Relaxed structures: Fd-3m MgCu2(100) on Fm-3m ScAs(100)

5 cells of MgCu2(100) on 8 of ScAs(100), with [031] along [001]; the film is strained by −0.3% and −0.3% in the plane and +0.4% along its normal. The learned potential PET-MAD placed the film on the substrate, for up to three pairs of terminations. DFT then relaxed up to 6 Å on each side of the interface, with the rest of the substrate held and the rest of the film rigid, and the same atoms of each slab alone.

The interface (40 As, 70 Cu, 35 Mg and 40 Sc atoms), relaxed in r2SCAN+rVV10:
185
Lattice="7.7361 7.7361 0 -7.7361 7.7361 0 0 0 38.4" pbc="T T F"
As -1.932 1.936 7.132
As 1.936 1.936 7.132
As -5.8 5.804 7.132
As -1.932 5.804 7.132
As 1.936 5.804 7.132
As 5.804 5.804 7.132
As -1.932 9.672 7.132
As 1.936 9.672 7.132
Sc -0.002 0.005 7.312
Sc -3.87 3.873 7.312
Sc -0.002 3.873 7.312
Sc 3.866 3.873 7.312
Sc -3.87 7.741 7.312
Sc -0.002 7.741 7.312
Sc 3.866 7.741 7.312
Sc -0.002 11.609 7.312
Sc -1.934 1.936 9.93
Sc 1.934 1.936 9.93
Sc -5.802 5.804 9.93
Sc -1.934 5.804 9.93
Sc 1.934 5.804 9.93
Sc 5.802 5.804 9.93
Sc -1.934 9.672 9.93
Sc 1.934 9.672 9.93
As -0.001 0.001 9.951
As -3.869 3.869 9.951
As -0.001 3.869 9.951
As 3.867 3.869 9.951
As -3.869 7.737 9.951
As -0.001 7.737 9.951
As 3.867 7.737 9.951
As -0.001 11.605 9.951
Sc 0 0 12.669
As -1.934 1.934 12.669
As 1.934 1.934 12.669
Sc -3.868 3.868 12.669
Sc 0 3.868 12.669
Sc 3.868 3.868 12.669
As -5.802 5.802 12.669
As -1.934 5.802 12.669
As 1.934 5.802 12.669
As 5.802 5.802 12.669
Sc -3.868 7.736 12.669
Sc 0 7.736 12.669
Sc 3.868 7.736 12.669
As -1.934 9.67 12.669
As 1.934 9.67 12.669
Sc 0 11.604 12.669
As 0.011 11.614 15.327
Sc -1.941 1.948 15.368
Sc 1.904 1.931 15.378
As -3.868 3.896 15.398
Sc -5.799 5.829 15.384
Sc -1.918 5.817 15.392
Sc 1.942 5.786 15.375
Sc 5.782 5.781 15.376
As 0.017 7.737 15.418
As 3.873 7.733 15.404
As 7.719 7.728 15.353
As -3.862 7.753 15.356
Sc -1.904 9.668 15.388
Sc 1.953 9.679 15.385
As -3.87 11.568 15.378
As -0.001 3.875 15.454
Sc -3.836 7.808 17.944
Sc 0.035 11.67 17.903
Sc -0.055 15.405 17.949
Sc -3.858 11.503 17.996
Sc 3.832 11.601 18.034
As -1.898 1.954 18.072
As 2.027 5.786 18.084
Sc 0.053 7.72 18.072
Sc 3.897 7.769 18.053
Sc 0.004 3.898 18.164
As 1.904 9.685 18.248
As -1.99 5.802 18.294
As -5.799 5.868 18.27
As -1.868 9.695 18.275
As -1.96 13.496 18.337
As 1.878 1.889 18.374
Cu -5.501 7.734 20.112
Cu -1.587 11.655 20.113
Cu 3.959 5.154 20.24
Cu 0.096 1.178 20.278
Cu 1.616 5.623 20.338
Cu -0.76 6.239 20.317
Cu -3.056 6.914 20.325
Cu 5.405 9.419 20.328
Cu 3.13 10.074 20.318
Cu 0.781 10.849 20.318
Mg 0.359 13.595 20.797
Mg 2.059 2.934 20.965
Mg -1.256 9.012 20.956
Mg -2.645 4.308 21.079
Mg 3.47 7.566 21.247
Cu 6.281 7.865 21.94
Cu -3.899 8.612 21.86
Cu -3.142 11.015 21.888
Cu 0.073 4.739 21.979
Cu 5.488 5.516 22.018
Cu -4.673 6.331 21.962
Cu 0.726 7.126 21.988
Cu 2.381 11.711 21.968
Cu -0.771 2.48 22.053
Cu 1.556 9.42 22.091
Mg -6.558 8.238 22.732
Mg -0.385 11.349 22.732
Mg 2.728 5.176 22.836
Mg -1.922 6.701 22.836
Mg 4.294 9.826 22.864
Cu -2.331 9.421 23.609
Cu -4.637 10.178 23.632
Cu 0.806 3.218 23.71
Cu -1.523 4.04 23.714
Cu -3.854 4.803 23.691
Cu 4.696 7.11 23.694
Cu 2.318 7.845 23.732
Cu -0.025 8.655 23.706
Cu 1.551 13.278 23.657
Cu -0.731 14.055 23.677
Mg -4.253 7.498 24.54
Mg -2.687 12.11 24.548
Mg -1.114 1.287 24.56
Mg 0.4 5.936 24.555
Mg 1.935 10.596 24.563
Cu 1.564 1.685 25.432
Cu -3.078 3.232 25.432
Cu 2.337 4.006 25.432
Cu -2.304 5.553 25.432
Cu 3.111 6.326 25.432
Cu -6.946 7.1 25.432
Cu -1.531 7.874 25.432
Cu 3.885 8.647 25.432
Cu -0.757 10.194 25.432
Cu 0.017 12.515 25.432
Mg -0.371 3.618 26.276
Mg -5.013 5.165 26.276
Mg 5.818 6.713 26.276
Mg 1.176 8.26 26.276
Mg -3.466 9.807 26.276
Cu 0.014 0.911 27.146
Cu 3.889 4.779 27.143
Cu 1.561 5.553 27.146
Cu -0.752 6.326 27.143
Cu -3.08 7.1 27.146
Cu -5.394 7.873 27.143
Cu 5.436 9.421 27.143
Cu 3.109 10.194 27.146
Cu 0.795 10.968 27.143
Cu -1.533 11.741 27.146
Mg 1.95 2.844 27.996
Mg -2.692 4.391 27.996
Mg 3.497 7.486 27.996
Mg -1.145 9.033 27.996
Mg 0.403 13.675 27.996
Cu -0.756 2.461 28.873
Cu 0.012 4.78 28.871
Cu 5.433 5.555 28.873
Cu -4.629 6.328 28.871
Cu 0.791 7.102 28.873
Cu 6.201 7.875 28.871
Cu -3.85 8.649 28.873
Cu 1.559 9.422 28.871
Cu -3.082 10.969 28.871
Cu 2.339 11.744 28.873
Mg 2.722 5.166 29.707
Mg -1.92 6.714 29.707
Mg -6.561 8.261 29.707
Mg 4.269 9.808 29.707
Mg -0.372 11.355 29.707
Cu 0.807 3.233 30.586
Cu -1.548 4.012 30.588
Cu -3.835 4.78 30.586
Cu 4.641 7.106 30.588
Cu 2.354 7.875 30.586
Cu -0.001 8.654 30.588
Cu -2.288 9.422 30.586
Cu -4.642 10.201 30.588
Cu 1.546 13.295 30.588
Cu -0.741 14.063 30.586
Mg -1.149 1.302 31.352
Mg 0.398 5.944 31.352
Mg -4.244 7.491 31.352
Mg 1.945 10.585 31.352
Mg -2.697 12.132 31.352

The strained slab of Fd-3m MgCu2(100) alone (70 Cu and 35 Mg atoms), relaxed in r2SCAN+rVV10:
105
Lattice="7.7361 7.7361 0 -7.7361 7.7361 0 0 0 24" pbc="T T F"
Cu 0.06 0.899 6.468
Cu 3.857 4.798 6.468
Cu 1.607 5.54 6.468
Cu -0.785 6.346 6.468
Cu -3.035 7.088 6.468
Cu -5.427 7.893 6.468
Cu 5.404 9.44 6.468
Cu 3.154 10.182 6.468
Cu 0.762 10.987 6.468
Cu -1.487 11.729 6.468
Mg 1.958 2.849 7.054
Mg -2.684 4.396 7.055
Mg 3.506 7.49 7.054
Mg -1.136 9.037 7.054
Mg 0.411 13.679 7.055
Cu -0.745 2.471 8.086
Cu 0.02 4.774 8.086
Cu 5.444 5.565 8.086
Cu -4.622 6.321 8.086
Cu 0.802 7.113 8.086
Cu 6.208 7.868 8.086
Cu -3.839 8.66 8.086
Cu 1.567 9.415 8.086
Cu -3.075 10.963 8.086
Cu 2.349 11.754 8.086
Mg 2.732 5.17 8.947
Mg -1.91 6.717 8.947
Mg -6.552 8.264 8.947
Mg 4.279 9.811 8.947
Mg -0.363 11.358 8.947
Cu 0.802 3.228 9.81
Cu -1.528 4.017 9.81
Cu -3.84 4.776 9.81
Cu 4.661 7.111 9.81
Cu 2.349 7.87 9.81
Cu 0.02 8.658 9.81
Cu -2.293 9.417 9.81
Cu -4.622 10.205 9.81
Cu 1.567 13.3 9.81
Cu -0.745 14.059 9.81
Mg -1.136 1.301 10.669
Mg 0.411 5.943 10.669
Mg -4.231 7.49 10.669
Mg 1.958 10.585 10.669
Mg -2.683 12.132 10.669
Cu 1.571 1.689 11.567
Cu -3.07 3.236 11.567
Cu 2.345 4.01 11.567
Cu -2.297 5.557 11.567
Cu 3.119 6.331 11.567
Cu -6.938 7.104 11.567
Cu -1.523 7.878 11.567
Cu 3.892 8.651 11.567
Cu -0.75 10.199 11.567
Cu 0.024 12.52 11.567
Mg -0.364 3.622 12.41
Mg -5.005 5.17 12.41
Mg 5.825 6.717 12.41
Mg 1.184 8.264 12.41
Mg -3.458 9.811 12.41
Cu 0.022 0.915 13.281
Cu 3.897 4.783 13.278
Cu 1.569 5.557 13.281
Cu -0.745 6.33 13.278
Cu -3.073 7.104 13.281
Cu -5.387 7.878 13.278
Cu 5.444 9.425 13.278
Cu 3.116 10.198 13.281
Cu 0.802 10.972 13.278
Cu -1.526 11.745 13.281
Mg 1.957 2.848 14.13
Mg -2.684 4.396 14.13
Mg 3.504 7.49 14.13
Mg -1.137 9.037 14.13
Mg 0.41 13.679 14.13
Cu -0.748 2.465 15.007
Cu 0.02 4.785 15.005
Cu 5.44 5.559 15.007
Cu -4.622 6.332 15.005
Cu 0.799 7.106 15.007
Cu 6.208 7.879 15.005
Cu -3.843 8.654 15.007
Cu 1.567 9.426 15.005
Cu -3.075 10.973 15.005
Cu 2.346 11.748 15.007
Mg 2.729 5.171 15.842
Mg -1.912 6.718 15.842
Mg -6.554 8.265 15.842
Mg 4.277 9.812 15.842
Mg -0.365 11.359 15.842
Cu 0.814 3.237 16.721
Cu -1.541 4.016 16.722
Cu -3.828 4.784 16.721
Cu 4.648 7.111 16.722
Cu 2.361 7.879 16.721
Cu 0.007 8.658 16.722
Cu -2.28 9.426 16.721
Cu -4.635 10.205 16.722
Cu 1.554 13.3 16.722
Cu -0.733 14.068 16.721
Mg -1.142 1.306 17.487
Mg 0.405 5.948 17.487
Mg -4.237 7.495 17.487
Mg 1.952 10.589 17.487
Mg -2.689 12.137 17.487

The interface (40 As, 70 Cu, 35 Mg and 40 Sc atoms), relaxed in r2SCAN+rVV10:
185
Lattice="7.7361 7.7361 0 -7.7361 7.7361 0 0 0 38.4" pbc="T T F"
As -1.932 1.936 7.25
As 1.936 1.936 7.25
As -5.8 5.804 7.25
As -1.932 5.804 7.25
As 1.936 5.804 7.25
As 5.804 5.804 7.25
As -1.932 9.672 7.25
As 1.936 9.672 7.25
Sc -0.002 0.005 7.43
Sc -3.87 3.873 7.43
Sc -0.002 3.873 7.43
Sc 3.866 3.873 7.43
Sc -3.87 7.741 7.43
Sc -0.002 7.741 7.43
Sc 3.866 7.741 7.43
Sc -0.002 11.609 7.43
Sc -1.934 1.936 10.048
Sc 1.934 1.936 10.048
Sc -5.802 5.804 10.048
Sc -1.934 5.804 10.048
Sc 1.934 5.804 10.048
Sc 5.802 5.804 10.048
Sc -1.934 9.672 10.048
Sc 1.934 9.672 10.048
As -0.001 0.001 10.069
As -3.869 3.869 10.069
As -0.001 3.869 10.069
As 3.867 3.869 10.069
As -3.869 7.737 10.069
As -0.001 7.737 10.069
As 3.867 7.737 10.069
As -0.001 11.605 10.069
Sc 0 0 12.787
As -1.934 1.934 12.787
As 1.934 1.934 12.787
Sc -3.868 3.868 12.787
Sc 0 3.868 12.787
Sc 3.868 3.868 12.787
As -5.802 5.802 12.787
As -1.934 5.802 12.787
As 1.934 5.802 12.787
As 5.802 5.802 12.787
Sc -3.868 7.736 12.787
Sc 0 7.736 12.787
Sc 3.868 7.736 12.787
As -1.934 9.67 12.787
As 1.934 9.67 12.787
Sc 0 11.604 12.787
Sc 1.931 5.799 15.427
Sc 1.909 1.958 15.505
As -3.868 3.875 15.466
As -0.025 3.872 15.536
Sc -1.931 5.823 15.499
As 3.888 7.724 15.536
As -3.887 7.751 15.496
As -0.01 7.75 15.547
Sc 1.953 9.639 15.505
Sc -1.936 9.667 15.529
Sc 5.8 9.666 15.518
As -3.864 11.583 15.547
As 0.014 11.583 15.497
Sc -1.942 13.51 15.5
Sc 1.932 13.534 15.483
As -0.004 15.458 15.465
Sc -3.839 3.964 18.026
As 1.929 5.796 18.041
Sc -0.039 15.36 18.024
Sc -4.009 7.787 18.086
Sc 0.136 11.545 18.089
Sc -0.044 3.916 18.236
Sc 3.811 3.851 18.232
Sc 0.043 7.74 18.234
Sc 3.901 7.674 18.236
As 1.86 1.944 18.393
As -1.965 5.841 18.36
As 1.995 9.645 18.385
As 5.797 9.663 18.401
As -1.914 13.484 18.364
As -1.939 9.665 18.538
As 1.931 13.533 18.494
Mg 0.179 1.451 20.38
Mg -2.446 7.37 20.443
Mg 3.655 10.126 20.381
Mg -1.453 11.922 20.437
Mg 1.918 5.785 20.479
Cu -2.307 4.587 20.674
Cu -4.633 5.407 20.702
Cu 6.144 6.977 20.669
Cu 0.731 13.888 20.697
Cu 2.288 3.112 20.786
Cu 1.55 8.457 20.794
Cu -0.705 9.31 20.86
Cu -3.194 9.983 20.853
Cu -0.061 3.955 21.159
Cu 3.9 7.617 21.158
Mg -5.04 8.066 21.721
Mg 1.136 11.235 21.726
Mg 4.157 4.968 22.004
Mg -0.318 6.597 22.009
Mg 5.785 9.65 22.103
Cu 3.851 11.608 22.547
Cu -0.016 15.429 22.542
Cu -3.105 6.143 22.64
Cu -0.796 13.156 22.635
Cu 0.796 2.291 22.743
Cu -2.327 8.514 22.724
Cu 3.038 9.274 22.744
Cu -1.576 10.786 22.723
Cu 1.571 4.588 22.786
Cu 2.27 6.975 22.787
Mg 1.917 13.519 23.437
Mg 0.387 8.961 23.521
Mg -4.288 10.339 23.517
Mg -1.198 4.278 23.606
Mg 5.034 7.284 23.605
Cu -1.573 6.949 24.446
Cu -3.892 7.688 24.435
Cu -6.208 8.422 24.405
Cu 2.306 10.878 24.406
Cu -0.01 11.613 24.434
Cu -2.328 12.351 24.445
Cu -0.776 1.483 24.455
Cu 3.089 5.397 24.486
Cu 0.747 6.165 24.486
Cu 4.611 10.08 24.456
Mg 1.153 3.448 25.29
Mg -3.529 5.022 25.267
Mg 2.683 8.114 25.291
Mg -1.951 9.65 25.293
Mg -0.371 14.277 25.266
Cu -1.564 3.075 26.184
Cu -0.79 5.395 26.184
Cu 4.625 6.169 26.184
Cu -5.432 6.942 26.184
Cu -0.016 7.716 26.184
Cu 5.399 8.49 26.184
Cu -4.658 9.263 26.184
Cu 0.757 10.037 26.184
Cu -3.884 11.584 26.184
Cu 1.531 12.358 26.184
Mg 0.372 1.139 27.024
Mg 1.919 5.78 27.024
Mg -2.723 7.328 27.024
Mg 3.466 10.422 27.024
Mg -1.175 11.969 27.024
Cu 2.309 3.073 27.907
Cu -0.016 3.846 27.903
Cu -2.332 4.62 27.907
Cu -4.657 5.393 27.903
Cu 6.173 6.94 27.903
Cu 3.856 7.715 27.907
Cu 1.531 8.487 27.903
Cu -0.785 9.262 27.907
Cu -3.11 10.035 27.903
Cu 0.762 13.903 27.907
Mg 4.24 5.004 28.743
Mg -0.402 6.551 28.743
Mg -5.044 8.098 28.743
Mg 5.787 9.645 28.743
Mg 1.145 11.193 28.743
Cu 0.758 2.3 29.607
Cu 1.526 4.615 29.613
Cu -3.115 6.162 29.613
Cu 2.305 6.942 29.607
Cu -2.337 8.489 29.607
Cu 3.074 9.256 29.613
Cu -1.568 10.803 29.613
Cu 3.852 11.583 29.607
Cu -0.79 13.13 29.607
Cu -0.021 15.445 29.613
Mg -1.173 4.23 30.553
Mg 5.016 7.325 30.553
Mg 0.374 8.872 30.553
Mg -4.267 10.419 30.553
Mg 1.922 13.514 30.553
Cu -0.827 1.539 31.226
Cu 3.12 5.378 31.22
Cu 0.72 6.181 31.226
Cu -1.521 6.926 31.22
Cu -3.922 7.728 31.226
Cu -6.163 8.473 31.22
Cu 4.667 10.02 31.22
Cu 2.267 10.822 31.226
Cu 0.026 11.567 31.22
Cu -2.374 12.37 31.226

The strained slab of Fd-3m MgCu2(100) alone (70 Cu and 35 Mg atoms), relaxed in r2SCAN+rVV10:
105
Lattice="7.7361 7.7361 0 -7.7361 7.7361 0 0 0 24" pbc="T T F"
Mg 0.366 1.137 6.453
Mg 1.912 5.779 6.454
Mg -2.727 7.326 6.453
Mg 3.461 10.419 6.453
Mg -1.184 11.969 6.453
Cu 2.324 3.067 7.246
Cu -0.045 3.85 7.247
Cu -2.317 4.613 7.245
Cu -4.686 5.398 7.246
Cu 6.144 6.945 7.247
Cu 3.871 7.707 7.246
Cu 1.502 8.492 7.246
Cu -0.77 9.256 7.245
Cu -3.139 10.04 7.246
Cu 0.777 13.897 7.245
Mg 4.233 5.005 8.119
Mg -0.408 6.552 8.119
Mg -5.049 8.099 8.117
Mg 5.782 9.646 8.118
Mg 1.139 11.194 8.116
Cu 0.752 2.301 8.966
Cu 1.529 4.615 8.967
Cu -3.112 6.162 8.967
Cu 2.299 6.943 8.967
Cu -2.343 8.49 8.966
Cu 3.076 9.257 8.967
Cu -1.565 10.804 8.967
Cu 3.846 11.585 8.966
Cu -0.796 13.132 8.966
Cu -0.018 15.445 8.967
Mg -1.18 4.231 9.842
Mg 5.009 7.326 9.842
Mg 0.367 8.873 9.842
Mg -4.274 10.42 9.842
Mg 1.914 13.514 9.842
Cu -0.795 1.52 10.702
Cu 3.078 5.397 10.703
Cu 0.752 6.162 10.703
Cu -1.564 6.944 10.702
Cu -3.889 7.709 10.703
Cu -6.206 8.491 10.702
Cu 4.625 10.039 10.702
Cu 2.299 10.803 10.703
Cu -0.017 11.586 10.702
Cu -2.342 12.35 10.703
Mg 1.142 3.458 11.562
Mg -3.501 5.006 11.562
Mg 2.689 8.1 11.562
Mg -1.953 9.647 11.562
Mg -0.405 14.289 11.562
Cu -1.566 3.073 12.448
Cu -0.793 5.394 12.448
Cu 4.622 6.167 12.448
Cu -5.434 6.941 12.448
Cu -0.019 7.714 12.448
Cu 5.396 8.488 12.448
Cu -4.661 9.262 12.448
Cu 0.754 10.035 12.448
Cu -3.887 11.582 12.448
Cu 1.528 12.356 12.448
Mg 0.369 1.137 13.288
Mg 1.916 5.779 13.288
Mg -2.725 7.326 13.288
Mg 3.463 10.42 13.288
Mg -1.178 11.967 13.288
Cu 2.307 3.071 14.171
Cu -0.019 3.844 14.167
Cu -2.335 4.618 14.171
Cu -4.66 5.391 14.167
Cu 6.17 6.938 14.167
Cu 3.854 7.713 14.171
Cu 1.529 8.486 14.167
Cu -0.788 9.26 14.171
Cu -3.113 10.033 14.167
Cu 0.759 13.902 14.171
Mg 4.237 5.002 15.007
Mg -0.405 6.549 15.007
Mg -5.046 8.096 15.007
Mg 5.784 9.644 15.007
Mg 1.143 11.191 15.007
Cu 0.755 2.298 15.871
Cu 1.524 4.613 15.877
Cu -3.118 6.16 15.877
Cu 2.302 6.94 15.871
Cu -2.339 8.487 15.871
Cu 3.071 9.254 15.877
Cu -1.571 10.802 15.877
Cu 3.849 11.582 15.871
Cu -0.792 13.129 15.871
Cu -0.023 15.443 15.877
Mg -1.176 4.228 16.817
Mg 5.013 7.323 16.817
Mg 0.372 8.87 16.817
Mg -4.27 10.417 16.817
Mg 1.919 13.512 16.817
Cu -0.83 1.537 17.49
Cu 3.117 5.377 17.484
Cu 0.717 6.179 17.49
Cu -1.524 6.924 17.484
Cu -3.924 7.726 17.49
Cu -6.166 8.471 17.484
Cu 4.665 10.018 17.484
Cu 2.264 10.821 17.49
Cu 0.023 11.566 17.484
Cu -2.377 12.368 17.49
